Relaxed surfaces of SbScO4 (P2/c)

Miller indices refer to the conventional cell with roughly a = 4.8 Å, b = 5.7 Å, c = 5.1 Å, beta = 91.0°. A slab's termination, or an adsorbate's site, needn't be the most stable one. Unless it was free, the lattice is the bulk crystal's, which may come from another functional.

A (11-1) slab (32 O, 8 Sb and 8 Sc atoms), relaxed in r2SCAN+rVV10:
48
Lattice="6.868 0 0 -3.1497 6.6823 0 0 0 26.3353" pbc="T T F"
O -0.581 4.908 7.545
O 2.208 4.763 7.689
O 4.477 2.662 7.87
O 0.519 2.221 8.41
Sc 2.59 2.886 8.387
O 2.702 0.653 8.519
Sb 0.889 5.9 8.472
Sb -0.963 3.46 8.807
Sc 0.701 0.174 8.929
O 5.493 0.226 9.321
O 4.514 4.856 9.609
O 0.398 4.645 9.904
O 2.685 2.907 10.473
O 5.449 2.742 10.669
O 0.827 0.741 10.879
Sc 5.639 0.768 11.37
Sb 4.092 4.105 11.384
O 3.626 0.321 11.531
O 2.669 5.369 11.744
Sb 2.232 1.594 11.915
Sc 0.655 4.902 11.937
O -1.368 4.944 12.39
O 0.834 2.91 12.626
O 3.604 2.786 12.834
O 5.845 0.964 13.501
O 1.747 0.84 13.71
O 0.799 5.488 13.945
Sb 0.349 2.155 14.42
Sc -1.224 5.53 14.398
O 3.631 5.063 14.591
O -1.045 3.428 14.804
Sc 3.81 2.981 14.965
Sb 2.207 6.327 14.952
O 1.754 3.009 15.456
O 4 1.008 15.666
O -0.104 0.843 15.863
O -0.967 5.787 16.432
O 1.785 5.576 16.726
O 3.957 3.524 17.015
Sc 1.88 3.576 17.407
Sb 3.544 0.29 17.528
O -0.121 3.097 17.816
Sc -0.009 0.864 17.949
O 2.062 1.529 17.925
Sb -1.458 4.532 17.863
O 4.973 1.088 18.465
O 4.092 5.669 18.646
O 0.012 5.524 18.79

A (010) slab (16 O, 4 Sb and 4 Sc atoms), relaxed in r2SCAN+rVV10:
24
Lattice="4.7719 0 0 -0.2385 5.1594 0 0 0 24.8874" pbc="T T F"
O 3.478 2.86 7.449
O 0.936 4.879 7.449
Sc 2.326 1.29 7.945
Sb -0.179 3.87 8.628
O 3.664 0.306 9.074
O 0.988 2.273 9.074
O 3.599 2.905 10.204
O 0.815 4.834 10.204
Sb -0.06 1.29 10.574
Sc 2.207 3.87 11.49
O 3.488 0.475 11.813
O 1.165 2.104 11.813
O 3.368 3.055 13.075
O 1.046 4.684 13.075
Sc 2.326 1.29 13.397
Sb -0.179 3.87 14.313
O 3.718 0.326 14.683
O 0.935 2.254 14.683
O 3.545 2.886 15.814
O 0.869 4.853 15.814
Sb -0.06 1.29 16.259
Sc 2.207 3.87 16.942
O 3.598 0.281 17.438
O 1.055 2.299 17.438

A (10-1) slab (24 O, 6 Sb and 6 Sc atoms), relaxed in r2SCAN+rVV10:
36
Lattice="5.6395 0 0 0 6.868 0 0 0 24.6233" pbc="T T F"
O 2.212 3.99 7.318
O 5.404 4.417 7.794
O 5.1 1.562 7.91
O 2.146 1.142 8.018
Sb 0.957 2.719 7.995
Sc 1.721 5.858 7.993
O 3.404 5.957 9.118
Sc 3.787 1.158 9.396
Sb 4.717 4.607 9.626
O 0.523 6.096 9.564
O 3.478 3.16 9.929
O 0.65 3.273 9.874
O 2.207 1.01 10.978
O 5.044 1.014 11.26
Sc 1.968 2.994 11.45
O 4.992 5.144 11.534
Sb 0.918 6.52 11.461
O 2.136 5.064 11.776
O 3.503 2.941 12.847
O 0.647 2.861 13.089
Sb 4.722 1.485 13.163
Sc 3.672 5.011 13.173
O 0.595 0.123 13.363
O 3.433 0.127 13.645
O 4.99 4.732 14.749
O 2.161 4.845 14.694
Sb 0.922 3.398 14.998
O 5.116 1.909 15.059
Sc 1.852 6.847 15.228
O 2.235 2.048 15.506
Sc 3.918 2.147 16.631
Sb 4.682 5.286 16.628
O 3.494 6.863 16.605
O 0.539 6.443 16.713
O 0.235 3.588 16.829
O 3.427 4.015 17.306

A (110) slab (24 O, 6 Sb and 6 Sc atoms), relaxed in r2SCAN+rVV10:
36
Lattice="5.1649 0 0 0.2204 7.3842 0 0 0 24.9706" pbc="T T F"
O 1.267 5.226 7.012
O 1.766 1.791 7.11
Sc 1.731 7.17 7.672
Sb 1.228 3.491 7.771
O 4.624 3.034 8.155
O 3.448 6.615 8.282
O 0.462 0.146 9.418
O 2.176 3.83 9.4
Sc 3.96 3.001 10.029
Sb 4.115 6.687 10.059
O 2.995 1.131 10.235
O 4.859 4.925 10.235
O 0.523 2.438 11.073
O 2.433 6.24 11.076
Sb 1.325 0.698 11.24
Sc 1.385 4.382 11.295
O 5.024 7.168 11.819
O 3.1 3.471 11.962
O 2.065 0.836 13.009
O 0.361 4.523 13.152
Sb 3.84 3.609 13.73
Sc 4 7.309 13.676
O 4.642 1.869 13.897
O 2.952 5.451 13.895
O 2.17 3.176 14.735
O 0.526 6.767 14.736
Sc 1.205 1.306 14.941
Sb 1.27 5.005 14.911
O 2.989 0.477 15.57
O 4.703 4.161 15.553
O 1.937 5.076 16.689
O 0.541 1.273 16.815
Sb 3.936 0.816 17.2
Sc 3.654 4.521 17.299
O 3.398 2.516 17.861
O 4.118 6.465 17.958

A (11-1) slab (48 O, 12 Sb and 12 Sc atoms), relaxed in r2SCAN+rVV10 with the first 24 atoms held:
72
Lattice="6.868 0 0 -3.1497 6.6823 0 0 0 32.3858" pbc="T T F"
O 5.848 0.969 13.501
O 1.742 0.83 13.719
O 0.805 5.485 13.949
Sb 0.361 2.173 14.419
Sc -1.214 5.519 14.422
O 3.636 5.076 14.592
O -1.054 3.433 14.769
Sc 3.795 2.991 14.939
Sb 2.22 6.336 14.942
O 1.776 3.025 15.412
O 3.988 0.996 15.641
O -0.117 0.857 15.86
O -1.02 5.729 16.526
O 1.742 5.59 16.744
O 3.954 3.562 16.974
Sb 3.511 0.25 17.444
Sc 1.936 3.596 17.447
O -0.083 3.153 17.617
O 2.095 1.51 17.794
Sc 0.077 1.068 17.964
Sb -1.498 4.413 17.967
O 4.926 1.102 18.437
O 3.988 5.756 18.667
O -0.117 5.617 18.885
O -0.583 4.907 7.547
O 2.211 4.765 7.693
O 4.475 2.662 7.872
O 0.517 2.219 8.411
Sc 2.589 2.884 8.391
O 2.701 0.652 8.521
Sb 0.889 5.9 8.474
Sb -0.964 3.458 8.809
Sc 0.698 0.171 8.926
O 5.491 0.227 9.323
O 4.514 4.856 9.612
O 0.397 4.644 9.905
O 2.688 2.901 10.474
O 5.451 2.744 10.673
O 0.826 0.734 10.877
Sc 5.64 0.769 11.372
Sb 4.093 4.106 11.386
O 3.627 0.318 11.534
O 2.666 5.366 11.747
Sb 2.229 1.586 11.917
Sc 0.651 4.9 11.936
O -1.372 4.95 12.402
O 0.833 2.903 12.611
O 3.602 2.783 12.83
O 2.129 3.803 19.556
O 4.898 3.683 19.775
O 0.234 1.636 19.984
Sc 5.08 1.686 20.449
Sb 3.502 5 20.469
O 3.065 1.22 20.639
O 2.104 6.268 20.851
Sb 1.638 2.48 21
Sc 0.091 5.817 21.013
O -1.963 5.852 21.509
O 0.28 3.842 21.713
O 3.043 3.685 21.912
O 5.334 1.942 22.48
O 1.217 1.73 22.774
O 0.24 6.359 23.063
Sc -1.835 6.415 23.46
Sb -0.173 3.128 23.576
Sb 4.842 0.687 23.912
O 3.03 5.935 23.865
Sc 3.142 3.702 23.995
O -1.654 4.367 23.975
O 1.256 3.924 24.514
O 3.52 1.821 24.693
O -0.554 1.679 24.839
